Relaxed structures: Fm-3m TiN(100) on Fddd Ag2SO4(001)

10 cells of TiN(100) on 3 of Ag2SO4(001), with [01-1] along [110]; the film is strained by +0.8% and −2.6% in the plane and +0.5% along its normal. The learned potential PET-MAD placed the film on the substrate, for up to three pairs of terminations. DFT then relaxed up to 6 Å on each side of the interface, with the rest of the substrate held and the rest of the film rigid, and the same atoms of each slab alone.

The interface (36 Ag, 60 N, 72 O, 18 S and 60 Ti atoms), relaxed in r2SCAN+rVV10:
246
Lattice="2.8872 5.0776 0 -14.4358 5.0776 0 0 0 44.8" pbc="T T F"
O -3.486 1.649 7.188
O -5.182 3.422 7.19
O 0.593 3.422 7.19
O -12.147 6.727 7.188
O -6.373 6.726 7.188
O -8.069 8.5 7.19
S -4.33 2.54 8.018
S 1.444 2.54 8.018
S -7.217 7.617 8.018
Ag -1.507 0.809 8.118
Ag -7.146 4.308 8.112
Ag -1.372 4.308 8.112
Ag -10.169 5.886 8.118
Ag -4.394 5.886 8.118
Ag -10.034 9.386 8.112
O 0.576 1.674 8.893
O -9.228 3.407 8.88
O -3.454 3.407 8.88
O -8.085 6.751 8.893
O -2.311 6.751 8.893
O -12.115 8.484 8.88
O -2.035 0.867 10.48
O -6.628 4.212 10.479
O -0.854 4.212 10.479
O -10.696 5.945 10.48
O -4.922 5.945 10.48
O -9.515 9.289 10.479
Ag 0.043 1.814 11.263
Ag -8.71 3.274 11.256
Ag -2.936 3.274 11.256
S -11.549 5.078 11.333
S -5.774 5.078 11.333
S 0 5.078 11.333
Ag -8.619 6.892 11.263
Ag -2.844 6.892 11.263
Ag -11.597 8.352 11.256
O -10.704 4.21 12.193
O -4.93 4.21 12.193
O 0.844 4.21 12.193
O -12.393 5.945 12.193
O -6.618 5.945 12.193
O -0.844 5.945 12.193
O -0.6 1.671 13.63
O -8.062 3.407 13.63
O -2.288 3.407 13.63
O -9.261 6.749 13.63
O -3.487 6.749 13.63
O -10.949 8.484 13.63
S -7.218 2.539 14.489
S -1.444 2.539 14.489
Ag -10.105 4.38 14.489
Ag -4.331 4.38 14.489
Ag 1.444 4.38 14.489
Ag -12.992 5.776 14.489
Ag -7.218 5.776 14.489
Ag -1.444 5.776 14.489
S -10.105 7.616 14.489
O -2.288 1.671 15.347
O -6.374 3.407 15.347
O -0.6 3.407 15.347
O -10.949 6.749 15.347
O -5.175 6.749 15.347
O -9.261 8.484 15.347
O -9.505 4.21 16.785
O -3.731 4.21 16.785
O 2.043 4.21 16.785
O -13.592 5.945 16.785
O -7.817 5.945 16.785
O -2.043 5.945 16.785
S 0 0 17.643
Ag -2.887 1.841 17.643
Ag -5.774 3.237 17.643
Ag 0 3.237 17.643
S -8.662 5.078 17.643
S -2.887 5.078 17.643
Ag -11.549 6.918 17.643
Ag -5.774 6.919 17.643
Ag -8.662 8.314 17.643
O -0.844 0.868 18.501
O -7.817 4.21 18.501
O -2.043 4.21 18.501
O -9.505 5.945 18.501
O -3.731 5.945 18.501
O -10.704 9.287 18.501
O -8.101 8.416 19.944
O -5.182 3.364 20.039
O -6.344 6.744 19.953
O -12.125 6.802 20.027
O -3.402 1.725 20.082
O 0.535 3.368 20.069
Ag -10.012 5.729 20.742
Ag -1.344 0.686 20.812
Ag -7.294 4.379 20.761
Ag -1.511 4.409 20.812
Ag -4.288 5.826 20.809
S -7.218 7.592 20.828
Ag -10.122 9.447 20.779
S 1.443 2.541 20.912
S -4.308 2.555 20.923
O -9.286 3.42 21.662
O -8.028 6.704 21.694
O 0.658 1.624 21.795
O -3.521 3.478 21.799
O -2.233 6.725 21.793
O -12.177 8.527 21.772
O -10.777 6.005 22.943
O -9.209 9.059 22.947
O -6.574 4.145 22.996
O -5.275 6.177 22.985
O -2.192 1.026 23.09
O -0.61 4.056 23.077
S -11.268 4.883 23.768
S -6.04 5.242 23.823
S 0.048 5.07 23.909
Ag 0.013 1.777 24.136
Ag -2.838 3.309 24.129
Ag -2.893 6.926 24.146
Ag -11.484 8.254 24.119
Ag -9.091 7.048 24.311
Ag -8.181 3.058 24.401
O -10.159 4.165 24.433
O -7.131 5.935 24.566
O 1.08 4.418 24.789
O -5.107 4.649 24.843
O -12.147 5.463 24.845
O -0.976 5.707 24.808
N -4.668 2.736 26.916
N -7.275 4.266 26.919
Ti 1.354 4.289 26.931
Ti -5.229 4.757 26.915
Ti -11.936 5.304 26.901
N -3.224 5.276 26.923
N -9.885 5.791 26.9
Ti -1.202 5.781 26.939
Ti -7.791 6.258 26.924
N -5.829 6.803 26.921
N -12.498 7.33 26.917
N -8.443 8.336 26.906
N -11.056 9.866 26.923
N -2.085 1.227 26.971
Ti -0.072 1.74 27.005
Ti -2.651 3.246 27.004
Ti -9.365 3.8 26.956
N -0.646 3.763 26.969
Ti -3.816 7.315 26.968
Ti -10.463 7.825 26.963
N -0.066 1.732 29.015
N -2.663 3.254 29.016
N -9.305 3.762 28.984
Ti -7.278 4.265 29.026
N 1.381 4.268 29.005
N -5.257 4.774 29
N -11.905 5.288 28.994
Ti -3.24 5.289 29.05
Ti -9.885 5.799 29.024
N -1.223 5.795 29.01
N -7.859 6.299 28.978
Ti -5.834 6.804 29.028
Ti -12.477 7.319 29.048
N -3.818 7.316 28.991
N -10.458 7.824 28.981
Ti -8.445 8.334 29.026
Ti -11.037 9.851 29.045
Ti -2.088 1.218 29.065
Ti -4.687 2.744 29.052
Ti -0.641 3.768 29.064
Ti -0.061 1.73 31.123
Ti -2.666 3.254 31.124
Ti -9.308 3.764 31.107
Ti 1.377 4.273 31.123
Ti -5.266 4.78 31.115
Ti -11.898 5.281 31.113
Ti -1.216 5.789 31.123
Ti -7.857 6.299 31.107
Ti -3.818 7.316 31.115
Ti -10.458 7.823 31.11
N -2.085 1.223 31.178
N -4.686 2.747 31.171
N -0.642 3.761 31.178
N -7.284 4.27 31.159
N -3.242 5.285 31.17
N -9.88 5.792 31.156
N -5.84 6.809 31.16
N -12.477 7.314 31.168
N -8.437 8.33 31.157
N -11.034 9.854 31.168
N -0.064 1.729 33.248
N -2.662 3.252 33.248
N -9.302 3.76 33.248
N 1.38 4.268 33.248
N -5.26 4.776 33.248
N -11.901 5.284 33.248
N -1.218 5.791 33.248
N -7.859 6.299 33.248
N -3.817 7.315 33.248
N -10.457 7.822 33.248
Ti -2.086 1.223 33.278
Ti -4.684 2.747 33.278
Ti -0.643 3.762 33.278
Ti -7.283 4.27 33.278
Ti -3.241 5.285 33.278
Ti -9.881 5.793 33.278
Ti -5.839 6.809 33.278
Ti -12.48 7.316 33.278
Ti -8.438 8.332 33.278
Ti -11.036 9.855 33.278
N -2.085 1.221 35.384
Ti -0.065 1.729 35.364
N -4.683 2.744 35.384
Ti -2.664 3.253 35.364
Ti -9.304 3.76 35.364
N -0.641 3.76 35.384
N -7.282 4.267 35.384
Ti 1.378 4.268 35.364
Ti -5.262 4.776 35.364
Ti -11.903 5.284 35.364
N -3.24 5.283 35.384
N -9.88 5.791 35.384
Ti -1.22 5.791 35.364
Ti -7.861 6.299 35.364
N -5.838 6.806 35.384
N -12.478 7.314 35.384
Ti -3.819 7.315 35.364
Ti -10.459 7.822 35.364
N -8.436 8.33 35.384
N -11.035 9.853 35.384
Ti -2.085 1.221 37.374
Ti -4.683 2.745 37.374
Ti -0.641 3.76 37.374
Ti -7.282 4.268 37.374
Ti -3.24 5.283 37.374
Ti -9.88 5.791 37.374
Ti -5.838 6.807 37.374
Ti -12.478 7.314 37.374
Ti -8.436 8.33 37.374
Ti -11.035 9.853 37.374
N -0.063 1.73 37.565
N -2.662 3.254 37.565
N -9.302 3.762 37.565
N 1.38 4.269 37.565
N -5.26 4.777 37.565
N -11.9 5.285 37.565
N -1.218 5.793 37.565
N -7.858 6.3 37.565
N -3.816 7.316 37.565
N -10.457 7.824 37.565

The strained slab of Fm-3m TiN(100) alone (60 N and 60 Ti atoms), relaxed in r2SCAN+rVV10:
120
Lattice="2.8872 5.0776 0 -14.4358 5.0776 0 0 0 24" pbc="T T F"
N -2.091 1.222 6.656
N -4.689 2.745 6.656
N -0.648 3.76 6.656
N -7.288 4.268 6.656
N -3.246 5.284 6.656
N -9.886 5.791 6.656
N -5.844 6.807 6.656
N -12.485 7.315 6.657
N -8.443 8.33 6.656
N -11.041 9.854 6.656
Ti -0.07 1.729 6.837
Ti -2.668 3.253 6.837
Ti -9.309 3.76 6.837
Ti 1.373 4.268 6.837
Ti -5.267 4.776 6.837
Ti -11.907 5.284 6.837
Ti -1.225 5.792 6.837
Ti -7.865 6.299 6.837
Ti -3.823 7.315 6.837
Ti -10.464 7.822 6.837
N -0.07 1.729 8.814
N -2.668 3.253 8.814
N -9.309 3.76 8.814
N 1.374 4.268 8.814
N -5.267 4.776 8.814
N -11.907 5.284 8.814
N -1.225 5.792 8.814
N -7.865 6.299 8.814
N -3.823 7.315 8.814
N -10.464 7.823 8.814
Ti -2.091 1.222 8.854
Ti -4.689 2.745 8.854
Ti -0.647 3.761 8.854
Ti -7.288 4.268 8.854
Ti -3.246 5.284 8.854
Ti -9.886 5.792 8.854
Ti -5.844 6.807 8.854
Ti -12.485 7.315 8.854
Ti -8.443 8.33 8.854
Ti -11.041 9.854 8.854
Ti -0.069 1.729 10.905
Ti -2.668 3.253 10.905
Ti -9.308 3.76 10.905
Ti 1.374 4.267 10.905
Ti -5.267 4.775 10.905
Ti -11.906 5.283 10.905
Ti -1.225 5.791 10.905
Ti -7.865 6.299 10.905
Ti -3.823 7.314 10.905
Ti -10.463 7.822 10.905
N -2.091 1.221 10.971
N -4.689 2.745 10.971
N -0.647 3.76 10.971
N -7.288 4.268 10.971
N -3.246 5.284 10.971
N -9.886 5.791 10.971
N -5.844 6.807 10.971
N -12.484 7.314 10.971
N -8.442 8.33 10.971
N -11.041 9.853 10.971
N -0.069 1.729 13.048
N -2.667 3.252 13.048
N -9.308 3.76 13.048
N 1.375 4.268 13.048
N -5.266 4.775 13.048
N -11.906 5.283 13.048
N -1.224 5.791 13.048
N -7.864 6.298 13.048
N -3.822 7.314 13.048
N -10.462 7.822 13.048
Ti -2.091 1.223 13.078
Ti -4.69 2.746 13.078
Ti -0.648 3.762 13.078
Ti -7.288 4.269 13.078
Ti -3.246 5.285 13.078
Ti -9.886 5.793 13.078
Ti -5.845 6.808 13.078
Ti -12.485 7.316 13.078
Ti -8.443 8.331 13.078
Ti -11.041 9.855 13.078
N -2.09 1.22 15.184
Ti -0.071 1.729 15.164
N -4.688 2.744 15.184
Ti -2.669 3.252 15.164
Ti -9.31 3.76 15.164
N -0.646 3.759 15.184
N -7.287 4.267 15.184
Ti 1.373 4.268 15.164
Ti -5.268 4.775 15.164
Ti -11.908 5.283 15.164
N -3.245 5.282 15.184
N -9.885 5.79 15.184
Ti -1.226 5.791 15.164
Ti -7.866 6.299 15.164
N -5.843 6.806 15.184
N -12.484 7.314 15.184
Ti -3.824 7.314 15.164
Ti -10.464 7.822 15.164
N -8.442 8.329 15.184
N -11.04 9.852 15.184
Ti -2.09 1.221 17.174
Ti -4.688 2.744 17.174
Ti -0.646 3.76 17.174
Ti -7.287 4.267 17.174
Ti -3.245 5.283 17.174
Ti -9.885 5.791 17.174
Ti -5.843 6.806 17.174
Ti -12.484 7.314 17.174
Ti -8.442 8.329 17.174
Ti -11.04 9.853 17.174
N -0.068 1.73 17.365
N -2.667 3.253 17.365
N -9.307 3.761 17.365
N 1.375 4.269 17.365
N -5.265 4.777 17.365
N -11.906 5.284 17.365
N -1.223 5.792 17.365
N -7.864 6.3 17.365
N -3.822 7.315 17.365
N -10.462 7.823 17.365
